Relaxed crystal structures

Cs2VOF5 (Imm2), relaxed in r2SCAN+rVV10:
{"group": "Imm2", "cell": {"a": 6.462, "b": 10.025, "c": 6.645}, "sites": [["Cs", "4d", 0, 0.2452, 0], ["V", "2a", 0, 0, 0.4969], ["O", "2a", 0, 0, 0.2552], ["F", "2a", 0, 0, 0.7918], ["F", "4c", 0.2808, 0, 0.5266], ["F", "4d", 0, 0.1851, 0.5215]]}

Cs2InAlF6 (Fm-3m), relaxed in r2SCAN+rVV10:
{"group": "Fm-3m", "cell": {"a": 8.938}, "sites": [["Cs", "8c", 0.25, 0.25, 0.25], ["Al", "4a", 0, 0, 0], ["In", "4b", 0.5, 0.5, 0.5], ["F", "24e", 0.2037, 0, 0]]}

Cs2YInF6 (Fm-3m), relaxed in r2SCAN:
{"group": "Fm-3m", "cell": {"a": 9.582}, "sites": [["Cs", "8c", 0.25, 0.25, 0.25], ["Y", "4a", 0, 0, 0], ["In", "4b", 0.5, 0.5, 0.5], ["F", "24e", 0.2261, 0, 0]]}

CsSnF3 (Cc), relaxed in r2SCAN+rVV10:
{"group": "Cc", "cell": {"a": 12.411, "b": 6.403, "c": 5.966, "beta": 116.83}, "sites": [["Cs", "4a", 0, 0.2529, 0], ["Sn", "4a", 0.2479, 0.2423, 0.74], ["F", "4a", 0.2563, 0.42, 0.4418], ["F", "4a", 0.3163, -0.0008, 0.5904], ["F", "4a", 0.4275, 0.3032, 0.9321]]}

CsTlF2 (R-3m), relaxed in r2SCAN:
{"group": "R-3m", "cell": {"a": 4.091, "c": 20.054}, "sites": [["Cs", "3a", 0, 0, 0], ["Tl", "3b", 0, 0, 0.5], ["F", "6c", 0, 0, 0.2437]]}

Cs3TlF4 (Pm-3m), relaxed in r2SCAN+rVV10:
{"group": "Pm-3m", "cell": {"a": 5.849}, "sites": [["Tl", "1a", 0, 0, 0], ["Cs", "3c", 0, 0.5, 0.5], ["F", "3d", 0.5, 0, 0], ["F", "1b", 0.5, 0.5, 0.5]]}

Cs2PbSnF6 (R3), relaxed in r2SCAN+rVV10:
{"group": "R3", "cell": {"a": 6.926, "c": 15.463}, "sites": [["Cs", "3a", 0, 0, 0.251], ["Cs", "3a", 0, 0, 0.7509], ["Sn", "3a", 0, 0, 0.0053], ["Pb", "3a", 0, 0, 0.5055], ["F", "9b", 0.4778, 0.065, 0.2526], ["F", "9b", 0.9385, 0.5438, 0.7458]]}

CsKSn2F6 (R3), relaxed in r2SCAN+rVV10:
{"group": "R3", "cell": {"a": 6.925, "c": 15.007}, "sites": [["K", "3a", 0, 0, 0.25], ["Cs", "3a", 0, 0, 0.7371], ["Sn", "3a", 0, 0, -0.0074], ["Sn", "3a", 0, 0, 0.488], ["F", "9b", 0.43, 0.0958, 0.2407], ["F", "9b", 0.9124, 0.5417, 0.7343]]}

Cs2TlBiF6 (R-3), relaxed in r2SCAN+rVV10:
{"group": "R-3", "cell": {"a": 6.945, "c": 16.125}, "sites": [["Cs", "6c", 0, 0, 0.2488], ["Bi", "3a", 0, 0, 0], ["Tl", "3b", 0, 0, 0.5], ["F", "18f", 0.4479, 0.036, 0.2533]]}
